Relaxed crystal structures

Sr2Pt3O8 (R-3m), relaxed in r2SCANh:
{"group": "R-3m", "cell": {"a": 6.286, "c": 16.148}, "sites": [["Sr", "6c", 0, 0, 0.3557], ["Pt", "9d", 0.5, 0, 0.5], ["O", "6c", 0, 0, 0.1084], ["O", "18h", 0.1471, 0.8529, 0.2324]]}

Mg2Mo3O8 (P63mc), relaxed in r2SCANh:
{"group": "P6_3mc", "cell": {"a": 5.735, "c": 9.899}, "sites": [["Mg", "2b", "1/3", "2/3", 0.949], ["Mg", "2b", "1/3", "2/3", 0.5133], ["Mo", "6c", 0.1453, 0.8547, 0.2521], ["O", "2a", 0, 0, 0.3944], ["O", "2b", "1/3", "2/3", 0.1466], ["O", "6c", 0.4875, 0.5125, 0.3682], ["O", "6c", 0.1673, 0.8327, 0.6355]]}

Mg2W3O8 (P63mc), relaxed in r2SCANh:
{"group": "P6_3mc", "cell": {"a": 5.756, "c": 9.931}, "sites": [["Mg", "2b", "1/3", "2/3", 0.949], ["Mg", "2b", "1/3", "2/3", 0.5158], ["W", "6c", 0.1456, 0.8544, 0.2528], ["O", "2a", 0, 0, 0.3969], ["O", "2b", "1/3", "2/3", 0.147], ["O", "6c", 0.4873, 0.5127, 0.3686], ["O", "6c", 0.1678, 0.8322, 0.6351]]}

Zn2W3O8 (P63mc), relaxed in r2SCANh:
{"group": "P6_3mc", "cell": {"a": 5.764, "c": 9.95}, "sites": [["Zn", "2b", "1/3", "2/3", 0.949], ["Zn", "2b", "1/3", "2/3", 0.5183], ["W", "6c", 0.1455, 0.8545, 0.2509], ["O", "2a", 0, 0, 0.3943], ["O", "2b", "1/3", "2/3", 0.1453], ["O", "6c", 0.4883, 0.5117, 0.3651], ["O", "6c", 0.1668, 0.8332, 0.6334]]}

Ca2Ge3O8 (R-3m), relaxed in r2SCANh:
{"group": "R-3m", "cell": {"a": 5.775, "c": 15.631}, "sites": [["Ca", "6c", 0, 0, 0.3515], ["Ge", "9d", 0.5, 0, 0.5], ["O", "6c", 0, 0, 0.1017], ["O", "18h", 0.1509, 0.8491, 0.2319]]}

Ba3(AsO4)2 (R-3m), relaxed in r2SCANh:
{"group": "R-3m", "cell": {"a": 5.774, "c": 21.236}, "sites": [["Ba", "3a", 0, 0, 0], ["Ba", "6c", 0, 0, 0.206], ["As", "6c", 0, 0, 0.407], ["O", "6c", 0, 0, 0.328], ["O", "18h", 0.1591, 0.8409, 0.566]]}

Zn2W3O8 (P213), relaxed in r2SCANh:
{"group": "P2_13", "cell": {"a": 8.458}, "sites": [["Zn", "4a", 1.0152, 1.0152, 1.0152], ["Zn", "4a", 0.2209, 0.2209, 0.2209], ["W", "12b", 0.3804, 0.5917, 0.3744], ["O", "4a", 0.3515, 0.3515, 0.3515], ["O", "4a", 0.8752, 0.8752, 0.8752], ["O", "12b", 0.6162, 0.5998, 0.3695], ["O", "12b", 0.6621, 0.6455, 0.8971]]}

Zn2W3O8 (R3m), relaxed in r2SCANh:
{"group": "R3m", "cell": {"a": 5.778, "c": 15.375}, "sites": [["Zn", "3a", 0, 0, 0.464], ["Zn", "3a", 0, 0, 0.822], ["W", "9b", 0.8555, 0.1445, -0.005], ["O", "3a", 0, 0, 0.0885], ["O", "3a", 0, 0, 0.5923], ["O", "9b", 0.5086, 0.4914, 0.0682], ["O", "9b", 0.1584, 0.8416, 0.9148]]}
